Relaxed structures from a DFT study of a Si dangling bond (backed by three C) near the interface of SiO2 on 4H-SiC(1-100)

They can include metastable forms and reference structures, such as a clean host or a free molecule. Learned potentials proposed many of the starting structures, and made any amorphous part.

A periodic cell (C160H7O138Si224, net moment 1 μB), relaxed in HSE06:
529
Lattice="12.3112 10.0772 0 -12.3112 10.0772 0 -0.1149 0.7693 25.09" pbc="T T T"
Si -4.683 5.168 0.197
Si 4.529 5.28 0.187
C -4.541 7.073 0.207
C 7.772 7.071 0.213
C -7.699 7.194 0.164
C 4.613 7.193 0.167
H -9.27 10.031 0.188
H 3.042 10.028 0.186
Si -4.691 15.245 0.2
Si 4.531 15.358 0.184
Si 1.483 5.294 0.329
C 1.496 7.183 0.252
Si 1.484 15.375 0.318
C 1.493 17.264 0.252
Si -1.559 5.145 0.37
C -1.564 7.037 0.38
Si -1.577 15.25 0.396
C -1.563 17.132 0.395
Si 3.031 2.787 1.134
C -3.157 4.542 1.143
Si -9.249 7.764 1.14
Si -6.14 7.772 1.063
Si 3.063 7.763 1.142
Si 6.172 7.772 1.065
Si 3.029 12.865 1.129
C -3.17 14.615 1.145
C -6.237 14.655 1.067
C 6.078 14.656 1.061
Si -0.012 2.65 1.174
Si -3.123 2.698 1.242
C -0.007 4.536 1.189
C 3.038 4.679 1.197
Si -3.092 7.757 1.211
Si -0.026 7.76 1.195
Si 9.216 7.763 1.218
C -9.263 9.632 1.211
C -0.072 9.638 1.208
C 3.048 9.631 1.21
C -6.139 9.655 1.175
C -3.115 9.653 1.196
C 6.172 9.656 1.176
C 9.195 9.658 1.2
Si -0.015 12.724 1.163
Si -6.212 12.77 1.152
Si -3.124 12.771 1.239
Si 6.1 12.77 1.15
C -0.009 14.611 1.168
C 3.036 14.758 1.192
Si -0.024 17.843 1.204
C -0.071 19.72 1.212
C 1.534 2.089 2.042
Si -7.714 10.281 2.033
Si 4.597 10.282 2.033
C -7.757 12.18 2.014
C 1.531 12.167 2.036
C 4.553 12.181 2.011
C -1.565 2.083 2.084
Si -10.806 10.274 2.054
Si -4.642 10.267 2.103
Si -1.584 10.264 2.107
Si 1.504 10.273 2.051
Si 7.667 10.27 2.104
Si 10.727 10.266 2.11
C -4.675 12.163 2.079
C -1.564 12.159 2.079
C 7.635 12.166 2.08
Si -6.198 5.219 2.882
Si -3.128 5.213 2.926
Si 6.113 5.219 2.885
C -6.158 7.118 2.861
C 3.058 7.14 2.928
C 6.153 7.118 2.863
Si -3.129 15.293 2.927
Si -0.029 15.282 2.95
C 3.058 17.217 2.927
Si -0.025 5.202 2.959
Si 3.048 5.253 2.959
C -3.1 7.109 2.959
C -0.022 7.102 2.953
Si 3.047 15.33 2.954
C -3.101 17.187 2.963
C -0.02 17.18 2.956
Si -1.567 2.705 3.843
Si 1.516 2.708 3.823
C -4.665 4.596 3.808
C -1.581 4.593 3.824
C 1.515 4.598 3.85
C 4.588 4.602 3.813
Si -4.644 7.736 3.818
Si -1.56 7.733 3.844
Si 1.517 7.748 3.831
Si 7.666 7.737 3.821
Si -7.703 7.754 3.789
Si 4.607 7.754 3.79
C -10.807 9.636 3.83
C -7.712 9.642 3.812
C 1.503 9.637 3.828
C 4.598 9.643 3.812
Si -7.738 12.788 3.804
Si -4.657 12.785 3.836
Si -1.566 12.782 3.839
Si 1.515 12.786 3.818
Si 4.572 12.789 3.802
Si 7.653 12.786 3.837
C -4.666 14.673 3.811
C -1.581 14.669 3.819
C 1.513 14.675 3.844
C 4.588 14.679 3.809
Si -1.56 17.811 3.845
Si 1.518 17.826 3.833
C -4.639 9.624 3.856
C -1.572 9.622 3.861
C 7.671 9.625 3.857
C 10.739 9.622 3.864
Si -0.028 0.186 4.728
C -0.027 2.083 4.714
Si -9.26 10.263 4.704
Si -6.184 10.266 4.713
Si -3.105 10.26 4.739
Si -0.028 10.263 4.726
Si 3.05 10.263 4.703
Si 6.126 10.266 4.713
Si 9.206 10.261 4.74
C -9.264 12.159 4.704
C -6.197 12.159 4.694
C -3.108 12.158 4.719
C -0.027 12.16 4.712
C 3.045 12.159 4.701
C 6.113 12.159 4.694
C 9.202 12.158 4.721
Si -4.652 5.227 5.589
Si -1.573 5.227 5.6
Si 1.507 5.228 5.621
Si 4.589 5.229 5.588
C -7.711 7.125 5.575
C -4.642 7.119 5.594
C -1.563 7.117 5.614
C 1.513 7.122 5.613
C 4.599 7.125 5.576
C 7.668 7.119 5.596
Si -4.652 15.305 5.591
Si -1.573 15.303 5.598
Si 1.506 15.305 5.618
Si 4.589 15.306 5.585
C -1.563 17.193 5.615
C 1.514 17.199 5.613
Si -0.035 2.708 6.485
C -3.107 4.596 6.483
C -0.043 4.598 6.5
C 3.053 4.597 6.497
Si -6.177 7.746 6.474
Si -3.103 7.745 6.492
Si -0.03 7.743 6.505
Si 3.06 7.743 6.485
Si 6.134 7.747 6.476
C -9.264 9.632 6.481
C -6.179 9.633 6.482
C -3.097 9.633 6.506
C -0.03 9.631 6.499
C 3.047 9.632 6.48
C 6.131 9.634 6.483
C 9.214 9.633 6.507
Si -9.268 12.784 6.472
Si -6.187 12.782 6.46
Si -3.101 12.784 6.492
Si -0.035 12.785 6.483
Si 3.042 12.784 6.47
Si 6.124 12.783 6.459
Si 9.209 12.784 6.493
C -6.191 14.67 6.467
C -3.106 14.673 6.482
C -0.043 14.674 6.497
C 3.053 14.674 6.494
C 6.12 14.67 6.465
Si -3.103 17.822 6.493
Si -0.03 17.82 6.505
Si 3.06 17.82 6.484
C -0.029 19.708 6.5
C -7.723 12.156 7.325
C 4.587 12.156 7.324
C -1.561 2.089 7.395
C 1.496 2.08 7.356
Si -10.804 10.263 7.375
Si -7.722 10.261 7.354
Si -4.639 10.265 7.37
Si -1.559 10.267 7.396
Si 1.507 10.263 7.375
Si 4.589 10.261 7.354
Si 7.672 10.265 7.371
Si 10.752 10.267 7.396
C -4.647 12.158 7.35
C -1.56 12.166 7.394
C 1.496 12.158 7.355
C 7.663 12.158 7.351
C -6.167 7.117 8.242
C 6.144 7.118 8.244
Si -6.19 15.303 8.233
Si 6.122 15.303 8.231
Si -3.103 5.229 8.261
Si -0.051 5.227 8.282
Si 3.053 5.224 8.282
C -3.1 7.122 8.267
C -0.038 7.119 8.289
C 3.061 7.118 8.27
Si -3.102 15.306 8.26
Si -0.051 15.304 8.28
Si 3.053 15.301 8.28
C -3.101 17.199 8.268
C -0.038 17.196 8.288
C 3.062 17.195 8.27
Si 1.486 2.698 9.123
C -4.656 4.596 9.091
C 1.488 4.588 9.147
Si -7.689 7.732 9.14
Si -4.636 7.749 9.148
Si 4.622 7.733 9.141
Si 7.675 7.749 9.148
C -7.715 9.616 9.118
C -4.63 9.634 9.14
C 4.596 9.616 9.118
C 7.681 9.634 9.141
Si -7.718 12.783 9.075
Si -4.648 12.786 9.116
Si 1.486 12.775 9.123
Si 4.592 12.783 9.075
Si 7.663 12.786 9.117
C -4.655 14.673 9.092
C 1.488 14.665 9.145
Si -1.56 2.714 9.182
C -1.585 4.606 9.209
C 4.608 4.595 9.165
Si -1.581 7.749 9.183
Si 1.513 7.743 9.152
C -10.81 9.63 9.153
C -1.553 9.638 9.174
C 1.501 9.63 9.153
C 10.757 9.638 9.174
Si -1.559 12.791 9.182
C -1.584 14.683 9.208
C 4.607 14.672 9.163
Si -1.581 17.826 9.182
Si 1.513 17.82 9.151
C -9.259 12.124 9.904
C -6.202 12.148 9.95
C 3.052 12.123 9.904
C 6.109 12.147 9.949
Si -9.251 10.227 10.003
Si 3.06 10.227 10.004
Si -6.182 10.265 9.986
Si -3.094 10.275 10.041
Si 6.129 10.265 9.986
Si 9.217 10.275 10.041
C -3.115 12.158 10.013
C 9.195 12.158 10.014
C -0.015 2.098 10.103
Si -0.022 10.27 10.083
C -0.015 12.175 10.103
Si -0.023 20.348 10.082
Si -4.664 5.235 10.836
Si -4.663 15.312 10.837
Si 1.48 5.235 10.913
C -7.645 7.114 10.924
C -4.631 7.135 10.93
C 1.517 7.126 10.929
C 4.666 7.114 10.925
C 7.68 7.134 10.931
Si 1.48 15.312 10.912
C 1.517 17.203 10.927
Si 4.648 5.22 10.974
Si -1.596 5.257 11.015
C -1.602 7.151 10.989
Si -1.596 15.334 11.013
Si 4.647 15.297 10.972
C -1.602 17.228 10.988
Si -9.277 12.776 11.6
Si 3.034 12.776 11.6
C 3.033 4.587 11.733
Si -6.244 12.754 11.7
Si 6.067 12.754 11.7
C 3.032 14.664 11.732
C -3.193 4.565 11.776
Si 3.11 7.696 11.767
Si -6.136 7.807 11.824
Si -0.032 7.761 11.805
Si 6.176 7.807 11.825
C -9.236 9.568 11.784
C 3.075 9.568 11.787
C -6.173 9.68 11.75
C -3.089 9.698 11.83
C 6.139 9.68 11.751
C 9.222 9.698 11.83
Si -3.102 12.764 11.783
Si 9.209 12.764 11.784
C -6.104 14.626 11.845
C -3.192 14.642 11.775
C 6.206 14.626 11.843
Si -0.032 17.838 11.803
Si 3.11 17.773 11.766
Si -0.014 2.752 11.917
C -0.048 4.648 11.923
Si -3.139 7.822 11.867
C -0.018 9.625 11.882
Si -0.013 12.829 11.917
C -0.048 14.725 11.921
Si -3.139 17.898 11.867
C -0.018 19.703 11.879
C 1.615 2.051 12.644
Si -7.719 10.281 12.638
Si 4.592 10.281 12.639
C 1.615 12.128 12.645
C -7.797 12.17 12.577
C -4.708 12.201 12.623
C 4.514 12.171 12.577
C 7.603 12.201 12.623
C -1.577 2.087 12.705
Si -10.74 10.222 12.681
Si 1.572 10.222 12.686
Si -4.663 10.335 12.658
Si 7.649 10.335 12.659
C -1.577 12.165 12.705
Si -1.549 10.293 12.786
Si 10.762 10.293 12.784
O -3.619 4.944 13.128
O -3.616 15.02 13.127
O 3.28 6.923 13.219
O 3.28 17 13.217
O -0.08 7.098 13.304
O -0.079 17.177 13.302
Si 2.985 5.334 13.436
Si 2.984 15.411 13.435
O -5.927 7.51 13.452
O 6.386 7.51 13.453
O -3.343 7.571 13.497
Si -5.156 14.523 13.505
Si 7.152 14.523 13.504
O -3.342 17.648 13.497
Si 0.078 5.505 13.611
Si 0.078 15.583 13.608
H -1.645 2.478 13.729
H -1.645 12.556 13.729
O 2.122 2.527 13.923
O 2.122 12.605 13.924
O -4.996 12.912 13.861
O 7.313 12.913 13.861
H -7.679 9.831 14.044
H 4.633 9.832 14.045
Si -8.55 12.857 14.11
Si 3.761 12.858 14.11
O 1.562 5.248 14.179
O -10.575 9.716 14.212
O -4.703 9.732 14.173
O 1.739 9.719 14.218
O 7.609 9.732 14.174
O 1.561 15.326 14.178
O 3.998 4.404 14.309
Si -4.656 8.107 14.324
Si 7.657 8.106 14.325
O 3.996 14.481 14.309
O -1.489 9.835 14.361
O 10.823 9.832 14.358
O -5.687 5.12 14.836
O -0.917 5.088 14.811
O -5.674 15.196 14.841
O -0.92 15.168 14.807
O -8.117 12.166 15.476
O 4.196 12.166 15.476
O 2.795 7.741 15.748
Si 1.769 9.004 15.664
O 2.799 17.821 15.742
Si 1.77 19.082 15.658
O -4.655 7.837 15.918
O 7.661 7.836 15.919
Si -1.122 9.42 15.888
Si -1.119 19.498 15.885
O 0.241 8.536 15.955
O 0.244 18.613 15.953
Si -0.96 4.687 16.377
O 5.083 6.41 16.447
Si -0.964 14.761 16.371
Si -6.196 15.239 16.365
Si 6.114 15.239 16.364
O -1.285 3.105 16.469
O -7.226 6.412 16.458
O -1.281 13.177 16.454
O -2.351 8.684 16.602
O -2.347 18.765 16.604
O -10.013 10.1 16.741
Si -8.315 7.529 16.828
Si 3.998 7.527 16.827
O 2.297 10.093 16.755
O -0.795 10.702 16.795
O 11.521 10.707 16.785
Si -8.102 12.917 16.909
Si 4.208 12.916 16.91
O -6.815 13.864 16.945
O 5.494 13.866 16.948
O 2.967 3.853 17.106
O 0.467 4.929 17.14
O -2.162 5.46 17.11
O -7.675 9.025 17.082
O 4.64 9.024 17.076
O 2.965 13.929 17.103
O 0.462 15.004 17.137
O -2.171 15.524 17.104
O -4.863 5.261 17.218
Si -3.803 8.36 17.233
Si 8.513 8.36 17.234
O -4.874 15.347 17.235
Si -0.605 2.037 17.473
Si -0.607 12.115 17.47
O 0.943 2.426 17.714
Si 3.612 10.146 17.712
Si -8.706 10.15 17.708
O 0.942 12.501 17.712
Si 1.544 3.924 17.843
Si 1.542 14.001 17.84
O -8.112 11.645 17.916
O 4.2 11.644 17.916
Si -3.509 5.534 18.001
O -4.525 9.642 17.968
O 7.789 9.641 17.969
Si -3.511 15.611 18.005
O 3.282 7.109 18.222
O 3.267 17.19 18.217
O -3.645 7.142 18.325
O -3.635 17.22 18.326
O -1.263 2.128 18.936
O -1.267 12.224 18.931
O -3.443 4.371 19.145
O -9.105 9.604 19.18
O 3.233 9.596 19.189
O -3.444 14.45 19.151
O 1.816 4.326 19.381
O 1.814 14.407 19.376
Si -4.293 10.209 19.506
Si 8.016 10.21 19.506
Si -8.965 8.027 19.553
Si 3.361 8.018 19.562
O -2.723 9.795 19.641
O 9.583 9.795 19.651
O -4.424 11.869 19.788
O 7.886 11.87 19.785
O -7.488 7.781 20.148
O 4.832 7.757 20.169
Si -3.758 13.335 20.318
Si 8.55 13.337 20.314
O -0.601 8.181 20.361
O -0.599 18.259 20.354
Si -1.033 2.169 20.538
O 2.097 7.632 20.462
O -5.3 9.323 20.474
O 7.006 9.327 20.473
Si -1.03 12.253 20.532
O 2.095 17.711 20.466
Si -1.634 9.387 20.758
Si -1.638 19.455 20.763
Si 1.209 4.346 20.877
Si 1.212 14.427 20.874
O 0.193 3.097 21.019
O 0.195 13.18 21.017
O -2.409 2.811 21.087
O 0.41 5.754 21.052
Si 0.629 7.361 21.07
Si -6.203 8.078 21.074
Si 6.123 8.074 21.084
O -0.781 10.738 21.054
O 11.517 10.733 21.071
O -2.406 12.885 21.09
O 0.412 15.834 21.052
Si 0.627 17.441 21.07
O -5.38 6.689 21.258
O 6.981 6.704 21.272
O -4.526 14.266 21.445
O 7.779 14.27 21.435
O 2.431 4.151 21.957
O 9.69 8.932 21.956
O -2.619 8.974 21.961
O 2.436 14.23 21.951
Si -4.514 5.654 22.171
Si -4.496 15.722 22.191
O -3.075 6.43 22.362
O -3.04 16.461 22.427
O -6.83 8.36 22.53
O 5.495 8.352 22.541
O 0.642 7.899 22.581
O 0.637 17.985 22.579
Si -2.931 7.891 23.082
O -9.375 8.984 23.142
O 2.942 8.978 23.14
Si -2.91 17.946 23.104
Si 2.74 4.512 23.505
Si 2.745 14.592 23.498
Si -7.836 8.939 23.627
Si 4.48 8.934 23.629
O -4.995 5.472 23.723
Si 1.412 8.794 23.66
O -11.548 10.308 23.705
O 0.764 10.3 23.702
O -5.016 15.546 23.729
Si 1.406 18.877 23.661
O 4.088 5.423 23.769
O -7.34 10.499 23.758
O 4.973 10.496 23.758
O 4.094 15.499 23.765
O 1.456 5.422 23.923
O -4.303 8.239 23.925
O 8.024 8.232 23.933
O -1.819 10.944 23.914
O -4.662 10.978 23.882
O 7.65 10.977 23.884
O 10.492 10.95 23.916
O 1.463 15.507 23.912
H -1.623 5.499 24.049
O -1.659 8.112 24.066
O -1.639 18.212 24.078
Si -0.33 1.039 24.585
O 2.858 3.268 24.579
Si -0.329 11.111 24.581
Si -6.136 11.198 24.574
Si 6.176 11.196 24.574
Si -3.24 11.284 24.622
Si 9.07 11.286 24.625
O 2.857 13.348 24.574
O -0.093 2.656 24.786
O -0.092 12.727 24.778
O -6.349 12.804 24.765
O 5.963 12.803 24.764
O -3.229 12.904 24.83
O 9.08 12.906 24.833
